Relaxed structures from a DFT study of these cases:
- an O vacancy near the interface of amorphous Al2O3 on amorphous In3GaZn2O8
- an O vacancy with added 2 H near the interface of amorphous Al2O3 on amorphous In3GaZn2O8

They can include metastable forms and reference structures, such as a clean host or a free molecule. Learned potentials proposed many of the starting structures, and made any amorphous part.

A periodic cell (Al52Ga10H2In30O157Zn20, charge +4), relaxed in r2SCAN:
271
Lattice="11 0 0 0 11 0 0 0 26.1985" pbc="T T T"
O 0.331 10.034 0.215
O 7.538 9.451 0.267
In 8.221 3.498 0.411
O 5.428 7.095 0.376
In 2.548 3.713 0.614
Zn 3.619 0.31 0.734
Zn 6.932 0.231 0.775
O 9.173 5.187 0.971
Ga 5.701 5.254 0.984
O 6.022 3.211 1.117
In 3.434 7.42 1.112
In 9.401 9.098 1.094
O 1.309 7.703 1.171
O 3.839 5.184 1.398
In 0.066 5.999 1.415
Zn 0.063 2.403 1.621
O 9.2 2.218 1.69
O 3.279 9.651 1.713
O 3.31 2.019 1.867
Zn 1.346 9.702 1.955
O 1.028 3.972 2.268
O 5.86 0.112 2.404
O 9.447 7.467 2.402
O 0.877 0.771 2.554
O 8.866 10.521 2.573
O 6.493 5.687 2.683
Zn 8.43 5.728 2.691
In 5.346 2.123 2.758
O 3.995 7.242 3.149
Ga 2.359 1.53 3.428
Zn 4.133 5.166 3.386
Ga 10.336 0.095 3.512
Zn 8.903 2.733 3.509
In 4.31 9.476 3.526
O 0.576 6.501 3.628
O 0.236 9.426 3.612
O 7.181 1.984 3.901
O 9.436 4.521 3.997
Ga 10.2 7.727 4.099
In 7.281 10.715 4.11
O 3.596 0.396 4.244
O 4.709 3.505 4.197
Zn 2.337 7.108 4.24
O 6.156 8.953 4.232
In 0.643 4.433 4.321
In 6.379 6.901 4.533
O 10.069 1.517 4.614
O 1.784 2.562 4.849
O 2.661 5.284 4.811
O 8.521 7.13 4.99
O 2.971 8.71 5.158
Zn 1.195 9.461 5.323
O 8.855 10.185 5.549
In 6.367 2.882 5.601
O 6.835 4.992 5.669
O 10.836 8.108 5.893
Zn 4.353 0.54 6
O 6.407 0.552 5.984
In 8.946 5.051 6.025
In 3.199 3.82 6.077
O 0.083 4.811 6.349
O 5.2 6.958 6.289
Zn 1.204 1.524 6.437
In 9.138 1.058 6.457
O 4.586 2.39 6.644
O 8.197 2.994 6.768
In 8.846 8.428 6.768
O 1.359 10.616 6.801
Zn 0.39 6.576 7.038
In 3.874 8.283 7.046
Zn 5.847 5.462 7.3
O 10.701 1.66 7.61
O 2.14 2.833 7.649
O 9.352 6.493 7.641
O 4.338 10.339 7.575
O 1.771 7.81 7.843
O 7.187 8.835 7.967
In 6.434 10.841 7.996
O 4.188 4.725 8.127
Ga 0.902 9.519 8.165
O 8.333 0.626 8.414
In 3.993 2.605 8.703
In 7.795 2.811 8.848
O 10.161 9.282 8.845
In 0.398 3.038 8.914
O 5.939 1.761 8.996
O 6.851 4.876 8.957
Zn 8.676 5.646 9.223
O 4.357 8.056 9.18
O 9.538 3.909 9.658
Zn 2.332 7.58 9.745
In 3.878 10.172 9.708
In 6.557 8.125 9.782
O 1.775 9.767 9.795
In 4.869 5.267 10.048
In 9.33 0.11 10.143
O 3.261 1.162 10.056
O 5.987 10.137 10.242
O 1.821 3.668 10.31
Ga 10.144 8.109 10.33
O 8.512 7.21 10.447
O 10.821 1.492 10.517
O 0.55 6.973 10.513
Zn 1.475 0.528 10.67
O 4.644 3.344 10.823
O 8.017 1.766 10.909
Zn 6.058 1.955 10.993
O 3.229 6.372 11.023
O 6.034 6.595 11.214
In 1.412 5.316 11.513
Ga 2.995 2.774 11.568
O 9.846 9.502 11.599
In 9.476 3.017 11.726
O 3.613 9.518 11.931
Zn 7.87 6.36 12.166
Zn 5.481 10.391 12.17
In 4.499 7.583 12.269
O 2.098 1.34 12.376
O 10.853 4.371 12.543
O 7.96 4.453 12.606
O 5.397 1.219 12.688
O 2.792 4.195 12.779
O 6.142 8.773 12.875
Ga 9.892 8.835 13.343
O 9.985 1.582 13.399
In 2.385 9.437 13.592
Ga 0.834 1.425 13.665
O 8.595 7.487 13.651
O 0.613 8.206 13.723
O 3.381 7.413 14.006
Zn 3.237 5.352 14.114
Ga 6.18 1.37 14.273
Al 7.942 4.17 14.314
Al 0.121 4.264 14.262
In 7.132 8.796 14.643
O 1.205 10.869 14.573
O 7.534 2.491 14.694
O 1.249 5.505 14.743
O 0.922 2.828 14.824
O 9.326 9.877 14.831
O 9.535 4.624 15.043
Al 0.79 7.155 15.143
O 6.463 10.77 15.11
In 9.247 1.091 15.309
O 7.172 5.448 15.346
O 3.125 9.462 15.616
H 4.21 1.021 15.773
O 4.022 5.772 15.867
Al 8.877 6.176 15.939
O 10.23 7.332 15.925
Al 3.655 7.731 15.933
O 5.611 7.734 15.891
O 4.98 1.595 15.97
Al 5.723 5.955 16.252
Al 1.819 10.505 16.281
O 2.833 3.601 16.398
O 1.979 7.129 16.41
Al 9.721 9.008 16.404
Al 1.218 2.648 16.633
O 8.044 8.293 16.622
Al 2.182 5.283 16.655
O 2.15 1.137 16.837
O 10.399 2.11 16.782
Al 6.344 0.203 16.901
O 8.157 0.318 16.962
O 0.28 9.742 16.952
Al 4.202 2.841 17.079
O 0.567 4.379 17.135
Al 9.825 3.741 17.371
O 5.486 4.137 17.453
O 8.898 5.321 17.487
Al 6.461 8.195 17.532
O 5.523 9.799 17.514
O 8.057 3.036 17.56
O 6.519 6.303 17.881
O 3.954 7.744 17.918
Al 7.325 4.564 18.042
H 4.94 4.656 18.08
O 2.578 10.209 18.184
Al 8.07 1.466 18.329
O 2.58 5.334 18.43
O 6.346 1.101 18.527
Al 4.087 9.394 18.458
O 3.986 2.077 18.586
Al 0.845 9.583 18.703
Al 2.445 1.063 18.832
O 1.351 2.573 18.752
Al 2.793 6.963 19.05
Al 1.157 4.394 19.11
O 10.065 3.489 19.178
O 1.366 7.973 19.224
O 6.765 8.394 19.265
O 10.158 9.081 19.257
O 0.769 0.236 19.515
O 9.249 0.933 19.504
O 0.054 5.727 19.501
Al 10.817 1.889 19.551
Al 7.21 6.719 19.749
O 7.506 4.735 19.8
Al 5.074 1.512 19.914
Al 10.659 7.417 19.936
Al 9.44 5.023 20.002
O 8.92 6.787 20.044
O 4.491 9.343 20.179
Al 9.412 10.312 20.262
O 3.358 0.731 20.456
Al 6.278 9.635 20.501
O 3.481 6.71 20.674
O 5.898 2.814 20.927
O 1.845 4.244 20.886
O 5.952 6.285 20.91
O 7.952 9.91 21.026
O 5.891 0.36 21.059
O 0.389 1.91 21.258
Al 6.115 4.55 21.345
Al 0.856 0.193 21.476
O 1.855 9.73 21.453
Al 3.58 10.207 21.496
O 9.825 4.614 21.663
Al 2.891 5.417 21.693
O 0.057 7.405 21.667
Al 4.869 7.417 21.79
O 10.298 10.447 21.755
Al 1.322 3.071 22.104
O 6.129 8.698 22.076
Al 6.575 1.617 22.222
O 4.338 4.516 22.251
Al 1.589 8.125 22.406
Al 0.054 5.744 22.566
O 3.509 8.44 22.593
O 8.185 2.296 22.682
Al 7.574 9.511 22.703
O 7.153 4.822 22.824
O 1.844 6.294 22.808
O 2.708 2.361 22.977
Al 8.802 4.104 23.018
O 4.013 10.931 23.155
O 0.628 4.047 23.345
O 1 0.372 23.372
Al 10.418 9.993 23.449
O 7.023 0.054 23.479
Al 4.121 3.271 23.478
O 8.973 8.874 23.54
O 5.561 2.248 23.62
O 5.031 6.693 23.566
Al 2.638 0.793 23.812
O 9.737 5.838 23.796
O 0.699 8.79 23.883
Al 6.453 5.801 24.145
Al 4.07 8.048 24.232
Al 8.588 1.543 24.263
Al 5.408 10.885 24.286
Al 9.188 7.337 24.467
O 9.844 0.329 24.584
O 9.349 3.321 24.624
O 7.458 7.123 24.802
O 5.334 9.177 24.822
Al 0.074 3.815 24.982
O 3.983 3.338 25.251
O 2.758 7.989 25.348
Al 0.541 0.567 25.381
O 2.36 0.495 25.485
O 6.421 4.613 25.457
O 7.442 1.786 25.614
Al 5.675 2.589 25.551
Al 0.965 8.372 25.642
O 5.178 0.774 25.811
O 10.221 7.718 25.832
Al 6.494 8.244 25.806
O 0.531 2.302 25.861
O 0.992 4.946 25.968

A periodic cell (Al52Ga10H2In30O157Zn20, charge +4), relaxed in r2SCAN:
271
Lattice="11 0 0 0 11 0 0 0 26.1985" pbc="T T T"
O 0.326 10.04 0.219
O 7.539 9.457 0.266
In 8.226 3.505 0.398
O 5.431 7.106 0.386
In 2.548 3.703 0.618
Zn 3.623 0.298 0.735
Zn 6.932 0.234 0.77
O 9.184 5.18 0.986
Ga 5.704 5.262 0.979
O 6.026 3.222 1.115
In 3.429 7.413 1.107
In 9.403 9.092 1.082
O 1.302 7.707 1.172
O 3.84 5.181 1.396
In 0.07 5.999 1.422
Zn 0.059 2.398 1.621
O 9.196 2.212 1.678
O 3.281 9.639 1.712
O 3.317 2.006 1.877
Zn 1.347 9.698 1.951
O 1.04 3.948 2.281
O 5.853 0.104 2.402
O 9.447 7.465 2.4
O 0.876 0.759 2.543
O 8.866 10.508 2.567
In 5.355 2.121 2.742
O 6.497 5.678 2.684
Zn 8.434 5.72 2.699
O 3.976 7.226 3.151
Ga 2.355 1.513 3.427
Zn 4.119 5.15 3.38
Ga 10.339 0.082 3.494
Zn 8.9 2.72 3.494
In 4.301 9.445 3.528
O 0.564 6.475 3.633
O 0.238 9.413 3.618
O 7.184 1.964 3.892
O 9.441 4.5 4.008
Ga 10.199 7.714 4.097
In 7.278 10.685 4.092
O 4.706 3.49 4.194
Zn 2.321 7.083 4.238
O 6.154 8.919 4.212
O 3.538 0.335 4.255
In 0.641 4.401 4.33
In 6.379 6.873 4.532
O 10.076 1.505 4.592
O 2.65 5.26 4.814
O 1.791 2.534 4.862
O 8.524 7.098 4.987
O 2.958 8.671 5.178
Zn 1.193 9.449 5.323
O 8.849 10.16 5.548
In 6.362 2.849 5.585
O 6.837 4.959 5.662
O 6.365 0.495 5.939
O 10.838 8.076 5.9
Zn 4.33 0.482 5.989
In 8.941 5.008 6.034
In 3.211 3.799 6.073
O 5.201 6.92 6.289
In 9.165 1.039 6.431
Zn 1.224 1.489 6.449
O 0.085 4.752 6.381
O 4.584 2.338 6.616
O 8.179 2.949 6.755
In 8.848 8.387 6.757
O 1.327 10.578 6.826
Zn 0.369 6.529 7.04
In 3.849 8.218 7.051
Zn 5.868 5.43 7.3
O 10.703 1.696 7.582
O 4.321 10.285 7.587
O 2.169 2.798 7.662
O 9.335 6.441 7.654
O 1.747 7.732 7.868
O 7.169 8.778 7.923
In 6.432 10.773 7.933
O 4.179 4.676 8.072
Ga 0.897 9.442 8.164
O 8.328 0.572 8.357
In 4.038 2.531 8.663
In 7.789 2.763 8.835
O 10.155 9.196 8.842
In 0.419 3.099 8.854
O 5.954 1.66 8.97
O 6.834 4.818 8.958
O 4.329 7.963 9.16
Zn 8.658 5.59 9.252
O 9.527 3.84 9.638
In 6.482 8.047 9.709
In 3.891 10.1 9.725
Zn 2.237 7.497 9.787
O 1.78 9.682 9.796
O 3.248 1.121 10.047
In 4.755 5.231 10.007
In 9.296 10.982 10.051
O 6.012 10.07 10.23
O 10.812 1.354 10.42
O 1.735 3.646 10.398
O 8.44 7.198 10.421
Ga 10.113 8.031 10.352
Zn 1.461 0.438 10.636
O 0.494 6.888 10.614
O 4.675 3.269 10.73
O 8.02 1.712 10.89
Zn 6.031 1.774 10.96
O 3.153 6.31 11.053
O 5.931 6.53 11.173
Ga 3.003 2.651 11.472
In 9.663 2.724 11.623
O 9.788 9.485 11.556
In 1.415 5.263 11.76
O 3.69 9.467 11.871
H 6.916 4.324 12.211
Zn 7.674 6.726 12.21
Zn 5.581 10.255 12.201
In 4.415 7.45 12.344
O 2.079 1.224 12.356
O 10.704 4.213 12.505
O 5.441 1.101 12.685
O 3.017 4.042 12.72
O 7.674 4.683 12.689
O 6.179 8.561 12.846
Ga 9.886 8.932 13.333
O 10.086 1.509 13.441
In 2.392 9.525 13.468
O 0.617 8.348 13.647
Ga 0.911 1.408 13.726
O 8.621 7.58 13.651
O 3.313 7.682 14.042
Al 0.004 4.261 14.228
O 1.161 5.577 14.155
Ga 6.058 1.369 14.364
Al 7.854 4.218 14.416
O 7.542 2.492 14.525
Zn 2.966 4.176 14.515
O 1.373 10.881 14.639
In 7.095 8.748 14.674
O 1.084 2.936 14.75
Al 0.835 7.113 14.921
O 9.378 9.93 14.854
O 9.475 4.635 15.023
O 6.407 10.677 15.059
In 9.173 1.123 15.302
O 7.175 5.574 15.356
O 3.293 9.535 15.741
O 10.293 7.308 15.8
H 4.147 9.996 15.81
O 3.979 5.772 15.863
Al 3.673 7.607 15.87
O 5.6 7.691 15.93
O 5.225 1.628 16.04
Al 8.831 6.284 15.993
O 1.944 7.07 16.266
Al 9.815 8.965 16.338
O 2.966 3.601 16.374
Al 5.681 5.829 16.389
Al 1.843 10.56 16.369
Al 1.241 2.709 16.645
O 8.124 8.203 16.595
O 10.434 2.205 16.655
Al 2.322 5.348 16.794
Al 6.245 0.3 16.868
O 8.076 0.376 16.918
O 2.076 1.184 16.894
O 0.642 4.454 16.961
O 0.333 9.721 16.959
Al 4.497 2.907 17.056
O 5.711 4.182 17.198
Al 9.848 3.791 17.344
O 8.899 5.336 17.487
Al 6.492 8.203 17.517
O 5.496 9.81 17.454
O 8.143 3.031 17.62
O 6.564 6.376 17.948
O 3.885 7.74 17.916
Al 7.287 4.536 18.037
O 2.601 10.246 18.177
Al 8.048 1.455 18.335
Al 4.094 9.387 18.45
O 4.045 2.151 18.544
O 2.542 5.372 18.53
O 6.358 1.048 18.618
O 1.382 2.659 18.735
Al 0.868 9.624 18.734
Al 2.494 1.155 18.792
Al 2.802 6.999 19.128
O 10.175 3.566 19.151
Al 1.129 4.437 19.206
O 6.786 8.484 19.247
O 1.381 8.018 19.259
O 10.175 9.13 19.273
O 0.8 0.292 19.504
O 9.29 0.974 19.467
Al 10.853 1.93 19.54
O 0.035 5.796 19.483
Al 7.197 6.771 19.71
O 7.523 4.739 19.808
Al 5.075 1.559 19.914
Al 9.423 5.075 19.985
Al 10.649 7.47 19.954
O 8.905 6.84 20.052
O 4.494 9.384 20.166
Al 9.421 10.366 20.258
O 3.363 0.808 20.429
Al 6.281 9.703 20.489
O 3.494 6.748 20.73
O 5.912 2.843 20.937
O 1.823 4.303 20.942
O 5.975 6.331 20.912
O 7.947 10.023 21.027
O 5.819 0.387 21.125
O 0.404 1.952 21.252
Al 6.161 4.587 21.304
Al 0.877 0.235 21.468
O 1.895 9.788 21.458
Al 3.621 10.295 21.479
O 9.838 4.643 21.644
Al 2.909 5.45 21.745
O 0.08 7.439 21.676
O 10.32 10.479 21.744
Al 4.896 7.453 21.807
Al 1.321 3.096 22.135
O 6.149 8.742 22.062
Al 6.567 1.657 22.227
O 4.349 4.54 22.268
Al 1.62 8.166 22.412
Al 0.066 5.772 22.568
O 3.526 8.473 22.609
O 8.191 2.312 22.677
Al 7.586 9.556 22.693
O 7.169 4.84 22.814
O 1.849 6.33 22.846
O 2.712 2.387 22.993
Al 8.818 4.123 23.007
O 4.013 10.966 23.171
O 0.997 0.415 23.376
O 0.618 4.071 23.365
Al 10.43 10.019 23.437
O 7.042 0.082 23.507
Al 4.132 3.293 23.485
O 8.984 8.896 23.515
O 5.569 2.27 23.636
O 5.048 6.722 23.573
Al 2.636 0.817 23.828
O 9.735 5.859 23.783
O 0.715 8.831 23.883
Al 6.465 5.812 24.134
Al 4.071 8.067 24.24
Al 8.569 1.537 24.254
Al 5.414 10.902 24.29
Al 9.188 7.36 24.446
O 9.842 0.339 24.584
O 9.344 3.336 24.624
O 7.463 7.138 24.8
O 5.334 9.195 24.831
Al 0.064 3.826 24.996
O 3.984 3.346 25.26
Al 0.535 0.576 25.382
O 2.758 7.996 25.354
O 2.354 0.502 25.497
O 6.426 4.629 25.455
O 7.44 1.793 25.618
Al 5.676 2.597 25.554
Al 0.965 8.384 25.637
O 5.178 0.785 25.82
O 10.223 7.729 25.814
Al 6.494 8.252 25.804
O 0.53 2.311 25.866
O 0.992 4.948 25.986

A periodic cell (Al52Ga10H2In30O157Zn20, charge +4), relaxed in r2SCAN:
271
Lattice="11 0 0 0 11 0 0 0 26.1985" pbc="T T T"
O 0.331 10.031 0.207
O 7.537 9.451 0.265
In 8.226 3.512 0.393
O 5.427 7.094 0.385
In 2.546 3.704 0.602
Zn 3.63 0.301 0.738
Zn 6.949 0.239 0.772
O 9.178 5.191 0.974
Ga 5.699 5.252 0.981
O 6.023 3.219 1.114
In 3.428 7.41 1.105
In 9.403 9.091 1.078
O 1.302 7.698 1.167
O 3.834 5.178 1.394
In 0.072 5.988 1.413
Zn 0.059 2.404 1.605
O 9.196 2.222 1.673
O 3.279 9.637 1.706
O 3.313 2.014 1.868
Zn 1.345 9.701 1.944
O 1.027 3.967 2.264
O 5.854 0.109 2.395
O 9.444 7.468 2.395
O 0.871 0.766 2.534
O 8.861 10.519 2.553
In 5.349 2.122 2.742
O 6.495 5.679 2.68
Zn 8.432 5.727 2.691
O 3.981 7.226 3.148
Ga 2.351 1.519 3.417
Zn 4.112 5.151 3.377
Ga 10.332 0.09 3.489
Zn 8.896 2.73 3.49
In 4.298 9.453 3.523
O 0.562 6.484 3.629
O 0.232 9.421 3.606
O 7.179 1.975 3.89
O 9.436 4.51 4.002
Ga 10.194 7.721 4.09
In 7.274 10.697 4.088
O 3.552 0.355 4.24
O 4.699 3.493 4.193
Zn 2.321 7.09 4.233
O 6.149 8.932 4.213
In 0.634 4.412 4.324
In 6.37 6.881 4.522
O 10.067 1.513 4.588
O 1.782 2.546 4.844
O 2.644 5.267 4.809
O 8.515 7.11 4.98
O 2.956 8.683 5.163
Zn 1.187 9.453 5.314
O 8.848 10.173 5.531
In 6.356 2.858 5.588
O 6.827 4.97 5.652
O 6.379 0.52 5.948
O 10.827 8.091 5.889
Zn 4.331 0.499 5.982
In 8.932 5.026 6.027
In 3.209 3.802 6.064
O 5.203 6.939 6.288
In 9.136 1.052 6.426
Zn 1.208 1.499 6.427
O 0.074 4.771 6.375
O 4.577 2.346 6.624
In 8.835 8.407 6.746
O 8.174 2.972 6.758
O 1.34 10.593 6.806
Zn 0.362 6.551 7.034
In 3.853 8.242 7.042
Zn 5.863 5.441 7.29
O 10.691 1.682 7.569
O 2.149 2.813 7.64
O 9.324 6.467 7.644
O 4.322 10.3 7.568
O 1.746 7.767 7.846
O 7.175 8.825 7.93
In 6.415 10.817 7.954
O 4.177 4.683 8.065
Ga 0.893 9.483 8.159
O 8.314 0.605 8.369
In 4.002 2.551 8.675
In 7.784 2.794 8.844
In 0.398 3.099 8.83
O 10.148 9.238 8.835
O 5.939 1.715 8.985
O 6.833 4.844 8.951
Zn 8.657 5.623 9.247
O 4.343 8.001 9.163
O 9.53 3.873 9.635
In 6.505 8.097 9.717
In 3.873 10.123 9.71
Zn 2.243 7.534 9.754
O 1.767 9.707 9.792
O 3.259 1.119 10.018
In 4.769 5.253 9.989
In 9.31 0.021 10.053
O 5.974 10.107 10.246
O 10.825 1.387 10.407
O 1.716 3.679 10.355
O 8.455 7.231 10.426
Ga 10.11 8.09 10.353
O 0.484 6.934 10.571
Zn 1.495 0.484 10.661
O 4.632 3.317 10.78
O 8.008 1.761 10.889
Zn 6.006 1.814 10.969
O 3.146 6.333 10.996
O 5.976 6.543 11.146
Ga 2.97 2.791 11.541
In 9.673 2.74 11.63
O 9.842 9.529 11.572
In 1.314 5.302 11.653
O 3.605 9.48 11.923
Zn 7.709 6.725 12.22
In 4.446 7.52 12.21
Zn 5.483 10.335 12.224
O 2.086 1.348 12.331
H 6.999 4.305 12.378
O 10.657 4.271 12.522
O 5.401 1.175 12.698
O 2.83 4.195 12.756
O 7.71 4.754 12.85
O 6.129 8.649 12.821
O 10.074 1.52 13.402
Ga 9.893 8.978 13.362
O 8.574 7.684 13.633
In 2.368 9.315 13.574
Ga 0.916 1.391 13.708
O 0.545 8.235 13.78
O 3.403 7.354 13.978
Al 0.056 4.169 14.233
Zn 3.124 5.333 14.162
O 1.047 5.595 14.28
Ga 6.023 1.417 14.377
O 1.211 10.779 14.506
O 7.505 2.514 14.573
Al 7.964 4.217 14.559
In 7.044 8.804 14.65
O 1.082 2.867 14.768
O 9.344 9.969 14.865
Al 0.652 7.061 15.127
O 6.443 10.741 15.054
O 9.591 4.221 15.227
In 9.197 1.172 15.291
O 7.314 5.6 15.498
O 3.08 9.346 15.616
O 4.029 5.76 15.896
Al 3.646 7.651 15.912
O 5.607 7.69 15.94
H 3.159 1.273 16.021
O 10.157 7.362 16.017
O 5.166 1.64 16.063
Al 1.813 10.418 16.207
O 1.943 6.951 16.299
O 2.288 1.129 16.429
Al 5.731 5.836 16.416
Al 9.724 9.11 16.401
O 2.988 3.558 16.489
Al 8.624 6.542 16.458
Al 1.331 2.688 16.596
O 10.545 2.054 16.74
O 8.047 8.327 16.703
Al 6.243 0.308 16.845
Al 2.377 5.233 16.799
O 8.114 0.322 16.913
O 0.686 4.399 17.049
O 0.295 9.796 16.965
Al 4.505 2.936 17.127
Al 9.9 3.75 17.19
O 5.738 4.195 17.268
O 5.486 9.855 17.485
O 8.203 2.99 17.558
O 8.961 5.292 17.637
Al 6.388 8.262 17.552
O 6.673 6.406 17.915
O 3.894 7.788 17.906
Al 7.334 4.449 18.07
O 2.577 10.378 18.131
Al 8.102 1.42 18.304
Al 4.047 9.46 18.416
O 2.58 5.358 18.537
O 6.401 1.098 18.591
O 4.056 2.049 18.575
O 1.439 2.498 18.626
Al 0.852 9.651 18.712
Al 2.542 1.107 19.02
O 10.265 3.541 19.102
Al 1.107 4.397 19.097
Al 2.8 7.001 19.095
O 1.402 8.057 19.223
O 6.724 8.459 19.277
O 10.168 9.134 19.253
O 9.305 0.947 19.475
Al 10.872 1.888 19.488
O 0.085 5.806 19.473
O 0.816 0.25 19.566
Al 7.207 6.769 19.714
O 7.527 4.702 19.818
Al 5.146 1.542 19.928
Al 9.459 5.063 19.887
Al 10.66 7.471 19.926
O 8.921 6.834 19.983
O 4.454 9.439 20.139
Al 9.414 10.345 20.278
Al 6.253 9.688 20.495
O 3.381 0.807 20.571
O 3.508 6.748 20.696
O 5.927 2.833 20.949
O 1.836 4.239 20.862
O 5.991 6.312 20.911
O 7.943 9.945 21.021
O 5.885 0.383 21.108
O 0.413 1.937 21.222
Al 6.179 4.571 21.301
Al 0.852 0.222 21.515
O 1.864 9.767 21.491
Al 3.594 10.227 21.538
O 9.819 4.657 21.585
Al 2.896 5.417 21.658
O 0.049 7.457 21.655
Al 4.891 7.409 21.812
O 10.292 10.476 21.776
Al 1.324 3.088 22.1
O 6.104 8.737 22.066
Al 6.585 1.644 22.244
O 4.342 4.541 22.235
Al 1.592 8.146 22.404
Al 0.039 5.767 22.508
O 3.519 8.454 22.601
O 8.209 2.302 22.675
Al 7.56 9.534 22.694
O 7.171 4.828 22.816
O 1.83 6.3 22.761
O 2.707 2.402 22.999
Al 8.832 4.126 22.976
O 4.015 10.949 23.194
O 0.589 4.061 23.317
O 1.004 0.421 23.392
O 7.027 0.067 23.498
Al 4.134 3.305 23.47
O 8.954 8.875 23.529
Al 10.394 9.988 23.459
O 5.572 2.28 23.631
O 5.047 6.704 23.575
O 9.728 5.85 23.749
Al 2.649 0.834 23.834
O 0.696 8.809 23.882
Al 6.467 5.795 24.136
Al 4.073 8.055 24.237
Al 8.599 1.56 24.262
Al 5.416 10.886 24.304
Al 9.183 7.335 24.449
O 9.84 0.329 24.59
O 9.349 3.341 24.613
O 7.461 7.117 24.81
O 5.335 9.178 24.835
Al 0.074 3.823 24.965
O 3.987 3.353 25.25
O 2.753 7.978 25.341
Al 0.545 0.57 25.37
O 2.362 0.509 25.503
Al 5.679 2.6 25.545
O 6.425 4.615 25.455
O 7.448 1.794 25.612
Al 0.962 8.37 25.636
O 5.186 0.785 25.82
O 0.53 2.31 25.848
O 10.22 7.714 25.813
Al 6.496 8.238 25.811
O 0.995 4.947 25.957
